Relaxed crystal structures

TiWTc2 (Fm-3m), relaxed in r2SCAN:
{"group": "Fm-3m", "cell": {"a": 6.201}, "sites": [["Ti", "4a", 0, 0, 0], ["W", "4b", 0.5, 0.5, 0.5], ["Tc", "8c", 0.25, 0.25, 0.25]]}

TiTaTc2 (Fm-3m), relaxed in r2SCAN:
{"group": "Fm-3m", "cell": {"a": 6.265}, "sites": [["Ti", "4a", 0, 0, 0], ["Ta", "4b", 0.5, 0.5, 0.5], ["Tc", "8c", 0.25, 0.25, 0.25]]}

Ti4Ta3Tc9 (Pm-3m), no spin, relaxed in r2SCAN:
{"group": "Pm-3m", "cell": {"a": 6.235}, "sites": [["Tc", "1a", 0, 0, 0], ["Ta", "3c", 0, 0.5, 0.5], ["Ti", "1b", 0.5, 0.5, 0.5], ["Ti", "3d", 0.5, 0, 0], ["Tc", "8g", 0.2477, 0.2477, 0.2477]]}

TiW2Al (Fm-3m), relaxed in r2SCAN:
{"group": "Fm-3m", "cell": {"a": 6.28}, "sites": [["Ti", "4a", 0, 0, 0], ["Al", "4b", 0.5, 0.5, 0.5], ["W", "8c", 0.25, 0.25, 0.25]]}

TiTc2Si (Fm-3m), relaxed in r2SCAN:
{"group": "Fm-3m", "cell": {"a": 6.032}, "sites": [["Ti", "4a", 0, 0, 0], ["Si", "4b", 0.5, 0.5, 0.5], ["Tc", "8c", 0.25, 0.25, 0.25]]}

TiMoTc2 (Fm-3m), relaxed in r2SCAN:
{"group": "Fm-3m", "cell": {"a": 6.193}, "sites": [["Ti", "4a", 0, 0, 0], ["Mo", "4b", 0.5, 0.5, 0.5], ["Tc", "8c", 0.25, 0.25, 0.25]]}

HfTiTc2 (Fm-3m), relaxed in r2SCAN:
{"group": "Fm-3m", "cell": {"a": 6.345}, "sites": [["Ti", "4a", 0, 0, 0], ["Hf", "4b", 0.5, 0.5, 0.5], ["Tc", "8c", 0.25, 0.25, 0.25]]}

TiTaMo2 (Fm-3m), relaxed in r2SCAN:
{"group": "Fm-3m", "cell": {"a": 6.374}, "sites": [["Ti", "4a", 0, 0, 0], ["Ta", "4b", 0.5, 0.5, 0.5], ["Mo", "8c", 0.25, 0.25, 0.25]]}

TiWMn2 (Fm-3m), relaxed in r2SCAN:
{"group": "Fm-3m", "cell": {"a": 5.927}, "sites": [["Ti", "4a", 0, 0, 0], ["W", "4b", 0.5, 0.5, 0.5], ["Mn", "8c", 0.25, 0.25, 0.25]]}

TiTc2Al (Fm-3m), relaxed in r2SCAN:
{"group": "Fm-3m", "cell": {"a": 6.124}, "sites": [["Ti", "4a", 0, 0, 0], ["Al", "4b", 0.5, 0.5, 0.5], ["Tc", "8c", 0.25, 0.25, 0.25]]}
